Relaxed structures: P63/mmc RhTe(10-11) on I4/mmm Ca4As2O(101)

4 cells of RhTe(10-11) on 3 of Ca4As2O(101), with [1-210] along [1-1-1]; the film is strained by +4.3% and −2.4% in the plane and −0.8% along its normal. The learned potential PET-MAD placed the film on the substrate, for up to three pairs of terminations. DFT then relaxed up to 6 Å on each side of the interface, with the rest of the substrate held and the rest of the film rigid, and the same atoms of each slab alone.

The interface (36 As, 72 Ca, 18 O, 32 Rh and 32 Te atoms), relaxed in r2SCAN+rVV10:
190
Lattice="2.2652 8.0062 0 -13.591 0 0 0 0 50.4" pbc="T T F"
Ca -11.332 7.585 7.02
Ca -6.802 7.585 7.02
Ca -2.271 7.585 7.02
O -11.333 0.144 7.143
O -6.802 0.144 7.143
O -2.272 0.144 7.143
Ca -11.333 2.124 8.219
Ca -6.803 2.124 8.219
Ca -2.272 2.124 8.219
As -11.327 5.038 8.699
As -6.797 5.038 8.699
As -2.266 5.038 8.699
Ca -9.063 6.9 9.109
Ca -4.532 6.9 9.109
Ca -0.002 6.9 9.109
As -9.065 1.068 9.827
As -4.535 1.068 9.827
As -0.005 1.068 9.827
Ca -9.059 3.943 10.674
Ca -4.529 3.943 10.674
Ca 0.002 3.943 10.674
Ca -11.326 6.446 11.374
Ca -6.796 6.446 11.374
Ca -2.265 6.446 11.374
O -9.061 6.457 11.372
O -4.53 6.457 11.372
O 0 6.457 11.372
Ca -11.326 0.927 12.104
Ca -6.795 0.927 12.104
Ca -2.265 0.927 12.104
As -11.326 3.751 12.937
As -6.795 3.751 12.937
As -2.265 3.751 12.937
Ca -9.061 5.768 13.532
Ca -4.53 5.768 13.532
Ca 0 5.768 13.532
As -11.326 7.785 14.127
As -6.795 7.785 14.127
As -2.265 7.785 14.127
Ca -9.061 2.603 14.96
Ca -4.53 2.603 14.96
Ca 0 2.603 14.96
Ca -11.326 5.127 15.705
O -9.061 5.127 15.705
Ca -6.795 5.127 15.705
O -4.53 5.127 15.705
Ca -2.265 5.127 15.705
O 0 5.127 15.705
Ca -9.061 7.651 16.449
Ca -4.53 7.651 16.449
Ca 0 7.651 16.449
As -11.326 2.47 17.282
As -6.795 2.47 17.282
As -2.265 2.47 17.282
Ca -9.061 4.486 17.877
Ca -4.53 4.486 17.877
Ca 0 4.486 17.877
As -11.326 6.503 18.472
As -6.795 6.503 18.472
As -2.265 6.503 18.472
Ca -9.061 1.321 19.305
Ca -4.53 1.321 19.305
Ca 0 1.321 19.305
Ca -11.326 3.845 20.05
O -9.061 3.845 20.05
Ca -6.795 3.845 20.05
O -4.53 3.845 20.05
Ca -2.265 3.845 20.05
O 0 3.845 20.05
Ca -9.061 6.369 20.794
Ca -4.53 6.369 20.794
Ca 0 6.369 20.794
As -11.326 1.188 21.628
As -6.795 1.188 21.628
As -2.265 1.188 21.628
Ca -9.061 3.204 22.223
Ca -4.53 3.204 22.223
Ca 0 3.204 22.223
As -11.326 5.221 22.817
As -6.795 5.221 22.817
As -2.265 5.221 22.817
Ca -9.061 0.039 23.65
Ca -4.53 0.039 23.65
Ca 0 0.039 23.65
Ca -11.326 2.563 24.395
O -9.061 2.563 24.395
Ca -6.795 2.563 24.395
O -4.53 2.563 24.395
Ca -2.265 2.563 24.395
O 0 2.563 24.395
Ca -9.061 5.088 25.14
Ca -4.53 5.088 25.14
Ca 0 5.088 25.14
As -9.061 7.912 25.973
As -4.53 7.912 25.973
As 0 7.912 25.973
Ca -9.061 1.923 26.568
Ca -4.53 1.923 26.568
Ca 0 1.923 26.568
As -6.79 3.947 27.124
As -11.33 3.966 27.116
As -2.26 3.958 27.146
Ca -6.788 6.811 27.945
Ca -11.333 6.839 27.997
Ca -2.267 6.813 28.005
Ca -11.323 1.257 28.682
O 0.008 1.266 28.733
Ca -6.801 1.258 28.776
Ca -2.258 1.277 28.792
O -9.074 1.379 28.789
O -4.524 1.418 28.851
Ca -9.057 3.82 29.269
Ca -4.539 3.803 29.294
Ca 0.018 3.891 29.333
As -9.031 6.704 30.089
As -4.567 6.651 30.068
As 0.012 6.71 30.286
Ca 0.038 0.861 31.02
Ca -9.089 0.847 31.135
Ca -4.511 0.965 31.217
As -11.326 2.865 31.17
As -6.923 2.727 31.323
As -2.08 2.796 31.38
Ca -6.841 5.534 31.589
Ca -2.373 5.629 31.683
Ca -11.098 5.613 31.8
Te -12.32 3.479 33.683
Te -4.296 7.781 33.814
Rh -1.107 2.342 33.865
Te -5.313 3.872 33.863
Te -11.203 7.791 33.888
Rh -7.539 2.396 33.97
Te -9.794 0.792 34.208
Te -3.184 0.774 34.217
Te -8.671 4.816 34.181
Rh 0.164 6.425 34.241
Rh -6.485 6.391 34.309
Te -1.885 4.785 34.462
Rh -11.057 5.301 35.275
Rh -12.136 1.474 35.418
Rh -5.379 1.466 35.63
Rh -4.209 5.446 35.688
Te -7.658 2.296 36.646
Te -0.809 2.187 36.678
Te 0.437 6.167 36.78
Rh -3.032 0.648 36.925
Rh -9.825 0.788 36.948
Rh -8.732 4.838 36.931
Te -6.429 6.228 36.897
Te -10.987 3.279 37.089
Rh -1.872 4.815 37.056
Te -9.8 7.298 37.22
Te -4.171 3.265 37.262
Te -3.007 7.309 37.274
Rh -0.71 0.044 38.378
Rh -7.511 0.146 38.368
Rh 0.396 3.881 38.377
Rh -6.453 3.967 38.394
Te -9.837 0.746 39.616
Te -3.042 0.746 39.616
Te -8.704 4.749 39.616
Te -1.909 4.749 39.616
Rh -11.082 3.311 40.062
Rh -4.286 3.311 40.062
Rh -9.949 7.314 40.062
Rh -3.154 7.314 40.062
Te -6.442 1.786 40.153
Te 0.354 1.786 40.153
Te -5.309 5.789 40.153
Te 1.487 5.789 40.153
Rh -8.735 2.627 41.144
Rh -1.939 2.627 41.144
Rh -7.602 6.63 41.144
Rh -0.806 6.63 41.144
Rh -10.949 1.12 42.015
Rh -4.153 1.12 42.015
Rh -9.816 5.123 42.015
Rh -3.021 5.123 42.015
Rh -6.824 1.358 42.652
Rh -0.028 1.358 42.652
Rh -5.691 5.361 42.652
Rh 1.105 5.361 42.652
Te -7.707 3.907 43.209
Te -0.911 3.907 43.209
Te -6.574 7.91 43.209
Te 0.222 7.91 43.209
Te -11.112 3.292 43.415
Te -4.316 3.292 43.415
Te -9.979 7.295 43.415
Te -3.184 7.295 43.415

The strained slab of P63/mmc RhTe(10-11) alone (32 Rh and 32 Te atoms), relaxed in r2SCAN+rVV10:
64
Lattice="2.2652 8.0062 0 -13.591 0 0 0 0 23.04" pbc="T T F"
Te -12.39 3.812 6.758
Te -5.594 3.811 6.756
Te -11.257 7.814 6.758
Te -4.462 7.815 6.758
Te -9.938 0.786 7.073
Te -3.143 0.786 7.074
Te -8.806 4.789 7.074
Te -2.01 4.789 7.073
Rh -7.793 2.333 7.241
Rh -0.997 2.332 7.241
Rh -6.66 6.335 7.241
Rh 0.135 6.335 7.242
Rh -12.184 1.526 8.425
Rh -5.388 1.524 8.425
Rh -11.051 5.53 8.426
Rh -4.256 5.527 8.425
Te -7.585 2.259 9.742
Te -0.789 2.26 9.742
Te -6.452 6.262 9.742
Te 0.343 6.263 9.743
Rh -9.818 0.787 9.825
Rh -3.022 0.787 9.826
Rh -8.685 4.789 9.825
Rh -1.89 4.79 9.825
Te -10.966 3.324 10.081
Te -4.17 3.324 10.08
Te -9.833 7.327 10.08
Te -3.038 7.327 10.08
Rh -7.543 0.052 11.344
Rh -0.747 0.054 11.344
Rh -6.41 4.055 11.344
Rh 0.386 4.058 11.344
Te -9.839 0.789 12.524
Te -3.043 0.789 12.524
Te -8.706 4.792 12.524
Te -1.911 4.792 12.524
Rh -11.084 3.354 12.97
Rh -4.288 3.354 12.97
Rh -9.951 7.357 12.97
Rh -3.155 7.357 12.97
Te -6.443 1.829 13.061
Te 0.352 1.829 13.061
Te -5.311 5.832 13.061
Te 1.485 5.832 13.061
Rh -8.736 2.67 14.052
Rh -1.941 2.67 14.052
Rh -7.604 6.673 14.052
Rh -0.808 6.673 14.052
Rh -10.95 1.163 14.922
Rh -4.155 1.163 14.922
Rh -9.818 5.166 14.922
Rh -3.022 5.166 14.922
Rh -6.825 1.401 15.56
Rh -0.03 1.401 15.56
Rh -5.693 5.404 15.56
Rh 1.103 5.404 15.56
Te -7.708 3.95 16.117
Te -0.913 3.95 16.117
Te -6.576 7.953 16.117
Te 0.22 7.953 16.117
Te -11.114 3.335 16.323
Te -4.318 3.335 16.323
Te -9.981 7.338 16.323
Te -3.185 7.338 16.323

The interface (36 As, 72 Ca, 18 O, 32 Rh and 32 Te atoms), relaxed in r2SCAN+rVV10:
190
Lattice="2.2652 8.0062 0 -13.591 0 0 0 0 50.4" pbc="T T F"
Ca -11.332 7.585 6.987
Ca -6.802 7.585 6.987
Ca -2.271 7.585 6.987
O -11.333 0.144 7.111
O -6.802 0.144 7.111
O -2.272 0.144 7.111
Ca -11.333 2.124 8.186
Ca -6.803 2.124 8.186
Ca -2.272 2.124 8.186
As -11.327 5.038 8.666
As -6.797 5.038 8.666
As -2.266 5.038 8.666
Ca -9.063 6.9 9.076
Ca -4.532 6.9 9.076
Ca -0.002 6.9 9.076
As -9.065 1.068 9.794
As -4.535 1.068 9.794
As -0.005 1.068 9.794
Ca -9.059 3.943 10.641
Ca -4.529 3.943 10.641
Ca 0.002 3.943 10.641
Ca -11.326 6.446 11.341
Ca -6.796 6.446 11.341
Ca -2.265 6.446 11.341
O -9.061 6.457 11.339
O -4.53 6.457 11.339
O 0 6.457 11.339
Ca -11.326 0.927 12.071
Ca -6.795 0.927 12.071
Ca -2.265 0.927 12.071
As -11.326 3.751 12.904
As -6.795 3.751 12.904
As -2.265 3.751 12.904
Ca -9.061 5.768 13.499
Ca -4.53 5.768 13.499
Ca 0 5.768 13.499
As -11.326 7.785 14.094
As -6.795 7.785 14.094
As -2.265 7.785 14.094
Ca -9.061 2.603 14.927
Ca -4.53 2.603 14.927
Ca 0 2.603 14.927
Ca -11.326 5.127 15.672
O -9.061 5.127 15.672
Ca -6.795 5.127 15.672
O -4.53 5.127 15.672
Ca -2.265 5.127 15.672
O 0 5.127 15.672
Ca -9.061 7.651 16.416
Ca -4.53 7.651 16.416
Ca 0 7.651 16.416
As -11.326 2.47 17.25
As -6.795 2.47 17.25
As -2.265 2.47 17.25
Ca -9.061 4.486 17.844
Ca -4.53 4.486 17.844
Ca 0 4.486 17.844
As -11.326 6.503 18.439
As -6.795 6.503 18.439
As -2.265 6.503 18.439
Ca -9.061 1.321 19.272
Ca -4.53 1.321 19.272
Ca 0 1.321 19.272
Ca -11.326 3.845 20.017
O -9.061 3.845 20.017
Ca -6.795 3.845 20.017
O -4.53 3.845 20.017
Ca -2.265 3.845 20.017
O 0 3.845 20.017
Ca -9.061 6.369 20.762
Ca -4.53 6.369 20.762
Ca 0 6.369 20.762
As -11.326 1.188 21.595
As -6.795 1.188 21.595
As -2.265 1.188 21.595
Ca -9.061 3.204 22.19
Ca -4.53 3.204 22.19
Ca 0 3.204 22.19
As -11.326 5.221 22.784
As -6.795 5.221 22.784
As -2.265 5.221 22.784
Ca -9.061 0.039 23.618
Ca -4.53 0.039 23.618
Ca 0 0.039 23.618
Ca -11.326 2.563 24.362
O -9.061 2.563 24.362
Ca -6.795 2.563 24.362
O -4.53 2.563 24.362
Ca -2.265 2.563 24.362
O 0 2.563 24.362
Ca -9.061 5.088 25.107
Ca -4.53 5.088 25.107
Ca 0 5.088 25.107
As -9.061 7.912 25.94
As -4.53 7.912 25.94
As 0 7.912 25.94
Ca -9.061 1.923 26.535
Ca -4.53 1.923 26.535
Ca 0 1.923 26.535
As -6.801 3.944 27.083
As -11.332 3.984 27.094
As -2.258 3.973 27.081
Ca -6.832 6.807 27.942
Ca -11.24 6.834 28.017
Ca -2.322 6.829 28.002
Ca -6.803 1.23 28.68
Ca -11.324 1.286 28.724
O -9.057 1.3 28.717
O -4.538 1.311 28.742
Ca -2.248 1.26 28.694
O 0.02 1.369 28.798
Ca -4.564 3.868 29.216
Ca -9.055 3.829 29.29
Ca 0.007 3.887 29.287
As -9.031 6.685 30.132
As -4.648 6.67 30.115
As -0.061 6.742 30.397
Ca -9.064 0.67 30.962
As -2.246 2.931 31.024
Ca -4.463 0.953 31.076
Ca -0.06 0.99 31.238
As -6.909 2.758 31.216
As -11.108 2.785 31.264
Ca -11.22 5.561 31.796
Ca -2.601 5.591 31.824
Ca -6.852 5.526 31.919
Rh -9.006 3.107 32.685
Rh -0.269 6.916 32.92
Rh -2.122 2.931 33.506
Rh -6.355 2.291 33.598
Te -4.393 3.93 33.865
Te -9.995 7.774 33.886
Te -2.853 7.918 33.944
Te -8.427 0.713 34.287
Te -10.881 3.536 34.422
Te -0.572 4.745 34.426
Rh 0.442 2.183 34.53
Rh 1.716 6.116 34.648
Rh -4.967 6.431 34.562
Te -1.783 0.648 34.655
Te -7.66 4.35 34.711
Rh -7.828 6.855 34.724
Rh -4.096 1.823 35.498
Rh -2.841 4.959 35.821
Rh -10.892 1.248 36.069
Rh -9.745 5.106 36.216
Rh -8.377 0.337 36.908
Te -6.176 1.838 37.103
Te 0.439 1.936 37.144
Te -5.064 5.856 37.085
Te 1.588 5.956 37.232
Rh -1.854 0.484 37.32
Rh -7.36 4.209 37.325
Rh -0.661 4.471 37.501
Te -2.855 2.974 37.583
Te -1.759 6.888 37.564
Te -8.413 6.99 37.56
Te -9.593 2.871 37.663
Rh -11.934 3.697 38.795
Rh -5.138 3.697 38.795
Rh -10.801 7.7 38.795
Rh -4.006 7.7 38.795
Te -8.521 0.394 40.102
Te -1.725 0.394 40.102
Te -7.388 4.397 40.102
Te -0.593 4.397 40.102
Rh -9.69 2.96 40.316
Rh -2.895 2.96 40.316
Rh -8.558 6.963 40.316
Rh -1.762 6.963 40.316
Te -11.922 1.49 40.419
Te -5.127 1.49 40.419
Te -10.789 5.494 40.419
Te -3.994 5.494 40.419
Rh -7.344 2.19 41.744
Rh -0.549 2.19 41.744
Rh -6.212 6.193 41.744
Rh 0.584 6.193 41.744
Rh -11.738 1.399 42.963
Rh -4.943 1.399 42.963
Te -9.604 2.944 43.024
Te -2.809 2.944 43.024
Rh -10.605 5.402 42.963
Rh -3.81 5.402 42.963
Te -8.472 6.947 43.024
Te -1.676 6.947 43.024
Te -6.013 3.911 43.424
Te 0.783 3.911 43.424
Te -4.88 7.914 43.424
Te 1.915 7.914 43.424

The strained slab of P63/mmc RhTe(10-11) alone (32 Rh and 32 Te atoms), relaxed in r2SCAN+rVV10:
64
Lattice="2.2652 8.0062 0 -13.591 0 0 0 0 23.04" pbc="T T F"
Te -8.317 0.389 6.713
Te -1.528 0.386 6.714
Te -7.182 4.392 6.711
Te -0.391 4.389 6.71
Te -10.614 3.679 6.941
Te -3.822 3.672 6.942
Te -9.484 7.681 6.942
Te -2.692 7.674 6.942
Rh -12.666 2.215 7.356
Rh -5.875 2.207 7.355
Rh -11.536 6.217 7.357
Rh -4.744 6.21 7.355
Rh -8.499 2.558 8.148
Rh -1.704 2.555 8.146
Rh -7.368 6.56 8.147
Rh -0.574 6.556 8.146
Rh -10.825 1.02 9.028
Rh -4.03 1.017 9.026
Rh -9.693 5.024 9.028
Rh -2.899 5.021 9.027
Te -6.3 1.981 9.903
Te 0.494 1.982 9.902
Te -5.169 5.984 9.903
Te 1.626 5.985 9.903
Rh -8.517 0.528 10.345
Rh -1.721 0.526 10.345
Rh -7.384 4.531 10.345
Rh -0.589 4.529 10.344
Te -9.639 2.933 10.539
Te -2.845 2.931 10.539
Te -8.507 6.937 10.539
Te -1.712 6.935 10.539
Rh -11.943 3.687 11.687
Rh -5.147 3.687 11.687
Rh -10.81 7.69 11.687
Rh -4.015 7.69 11.687
Te -8.53 0.384 12.994
Te -1.734 0.384 12.994
Te -7.397 4.387 12.994
Te -0.602 4.387 12.994
Rh -9.699 2.95 13.208
Rh -2.904 2.95 13.208
Rh -8.567 6.953 13.208
Rh -1.771 6.953 13.208
Te -11.931 1.481 13.311
Te -5.136 1.481 13.311
Te -10.799 5.484 13.311
Te -4.003 5.484 13.311
Rh -7.354 2.18 14.635
Rh -0.558 2.18 14.635
Rh -6.221 6.184 14.635
Rh 0.575 6.184 14.635
Rh -11.747 1.389 15.855
Rh -4.952 1.389 15.855
Te -9.613 2.934 15.916
Te -2.818 2.934 15.916
Rh -10.614 5.392 15.855
Rh -3.819 5.392 15.855
Te -8.481 6.937 15.916
Te -1.685 6.937 15.916
Te -6.022 3.901 16.315
Te 0.774 3.901 16.315
Te -4.889 7.904 16.315
Te 1.907 7.904 16.315

The interface (36 As, 72 Ca, 18 O, 32 Rh and 32 Te atoms), relaxed in r2SCAN+rVV10:
190
Lattice="2.2652 8.0062 0 -13.591 0 0 0 0 50.4" pbc="T T F"
Ca -11.341 2.247 6.958
Ca -6.81 2.247 6.958
Ca -2.28 2.247 6.958
As -11.324 4.89 7.508
As -6.794 4.89 7.508
As -2.263 4.89 7.508
Ca -9.06 6.726 7.629
Ca -4.53 6.726 7.629
Ca 0 6.726 7.629
As -9.072 0.967 8.3
As -4.542 0.967 8.3
As -0.011 0.967 8.3
Ca -9.062 3.835 9.381
Ca -4.531 3.835 9.381
Ca -0.001 3.835 9.381
O -9.062 6.451 9.944
O -4.531 6.451 9.944
O -0.001 6.451 9.944
Ca -11.326 6.386 9.972
Ca -6.796 6.386 9.972
Ca -2.265 6.386 9.972
Ca -11.325 0.828 10.685
Ca -6.795 0.828 10.685
Ca -2.265 0.828 10.685
As -11.326 3.701 11.6
As -6.796 3.701 11.6
As -2.266 3.701 11.6
Ca -9.061 5.768 12.136
Ca -4.53 5.768 12.136
Ca 0 5.768 12.136
As -11.326 7.785 12.731
As -6.795 7.785 12.731
As -2.265 7.785 12.731
Ca -9.061 2.603 13.564
Ca -4.53 2.603 13.564
Ca 0 2.603 13.564
Ca -11.326 5.127 14.309
O -9.061 5.127 14.309
Ca -6.795 5.127 14.309
O -4.53 5.127 14.309
Ca -2.265 5.127 14.309
O 0 5.127 14.309
Ca -9.061 7.651 15.053
Ca -4.53 7.651 15.053
Ca 0 7.651 15.053
As -11.326 2.47 15.886
As -6.795 2.47 15.886
As -2.265 2.47 15.886
Ca -9.061 4.486 16.481
Ca -4.53 4.486 16.481
Ca 0 4.486 16.481
As -11.326 6.503 17.076
As -6.795 6.503 17.076
As -2.265 6.503 17.076
Ca -9.061 1.321 17.909
Ca -4.53 1.321 17.909
Ca 0 1.321 17.909
Ca -11.326 3.845 18.654
O -9.061 3.845 18.654
Ca -6.795 3.845 18.654
O -4.53 3.845 18.654
Ca -2.265 3.845 18.654
O 0 3.845 18.654
Ca -9.061 6.369 19.399
Ca -4.53 6.369 19.399
Ca 0 6.369 19.399
As -11.326 1.188 20.232
As -6.795 1.188 20.232
As -2.265 1.188 20.232
Ca -9.061 3.204 20.827
Ca -4.53 3.204 20.827
Ca 0 3.204 20.827
As -11.326 5.221 21.422
As -6.795 5.221 21.422
As -2.265 5.221 21.422
Ca -9.061 0.039 22.255
Ca -4.53 0.039 22.255
Ca 0 0.039 22.255
Ca -11.326 2.563 22.999
O -9.061 2.563 22.999
Ca -6.795 2.563 22.999
O -4.53 2.563 22.999
Ca -2.265 2.563 22.999
O 0 2.563 22.999
Ca -9.061 5.088 23.744
Ca -4.53 5.088 23.744
Ca 0 5.088 23.744
As -9.061 7.912 24.577
As -4.53 7.912 24.577
As 0 7.912 24.577
Ca -9.061 1.923 25.172
Ca -4.53 1.923 25.172
Ca 0 1.923 25.172
As -11.326 3.939 25.767
As -6.795 3.939 25.767
As -2.265 3.939 25.767
Ca -11.326 6.764 26.6
Ca -6.795 6.764 26.6
Ca -2.265 6.764 26.6
Ca -11.326 1.244 27.315
O -9.053 1.206 27.288
Ca -6.783 1.226 27.343
O -4.533 1.217 27.348
O -0.01 1.206 27.301
Ca -2.282 1.224 27.363
Ca -9.034 3.794 28.018
Ca -0.045 3.801 28.047
Ca -4.522 3.761 28.067
As -9.029 6.616 28.823
As -4.5 6.616 28.909
As -0.063 6.597 28.926
Ca -9.063 0.758 29.533
Ca 0.013 0.817 29.562
Ca -4.556 0.715 29.678
As -11.305 2.708 29.905
As -6.798 2.695 29.946
As -2.293 2.658 29.987
Ca -11.261 5.563 30.543
Ca -6.755 5.568 30.696
Ca -2.384 5.494 30.812
O -11.28 7.615 31.38
O -6.818 7.641 31.42
Ca -11.315 0.128 31.682
O -2.276 7.582 31.744
Ca 0.089 7.949 31.685
Ca -6.935 0.199 31.824
Te -4.535 5.834 33.802
Te -5.647 2.113 33.906
Te -11.309 5.844 33.903
Te -12.554 2.038 33.973
Te -8.104 4.856 34.087
Te -1.237 4.988 34.146
Rh -2.337 7.476 34.076
Te -9.285 0.87 34.325
Rh -10.267 3.316 34.308
Rh -3.391 3.484 34.335
Te -2.435 1.067 34.44
Rh -9.136 7.214 34.463
Rh -6.931 0.35 35.521
Rh -0.131 0.363 35.635
Rh -5.9 4.24 35.559
Rh 0.961 4.272 35.614
Te -2.437 7.488 36.695
Te -10.379 3.557 36.831
Te -3.651 3.556 36.877
Rh -8.182 5.093 36.946
Rh -9.31 1.023 37.007
Rh -1.372 4.968 36.983
Te -9.309 7.592 36.958
Rh -2.487 0.94 37.071
Te -7.038 2.462 37.194
Te -5.899 6.497 37.233
Te -0.246 2.482 37.295
Te 0.91 6.449 37.267
Rh -4.845 1.677 38.389
Rh -3.656 5.769 38.428
Rh -11.556 1.829 38.504
Rh -10.429 5.768 38.515
Te -9.292 1.013 39.67
Te -2.496 1.013 39.67
Te -8.159 5.016 39.67
Te -1.363 5.016 39.67
Rh -6.914 2.451 40.115
Rh -0.119 2.451 40.115
Rh -5.782 6.454 40.115
Rh 1.014 6.454 40.115
Te -11.555 3.976 40.206
Te -4.759 3.976 40.206
Te -10.422 7.979 40.206
Te -3.627 7.979 40.206
Rh -9.262 3.135 41.198
Rh -2.466 3.135 41.198
Rh -8.129 7.138 41.198
Rh -1.333 7.138 41.198
Rh -8.18 0.639 42.068
Rh -1.385 0.639 42.068
Rh -7.047 4.642 42.068
Rh -0.252 4.642 42.068
Rh -12.305 0.401 42.706
Rh -5.51 0.401 42.706
Rh -11.173 4.404 42.706
Rh -4.377 4.404 42.706
Te -10.29 1.855 43.263
Te -3.494 1.855 43.263
Te -9.157 5.858 43.263
Te -2.361 5.858 43.263
Te -6.884 2.47 43.469
Te -0.089 2.47 43.469
Te -5.752 6.474 43.469
Te 1.044 6.474 43.469
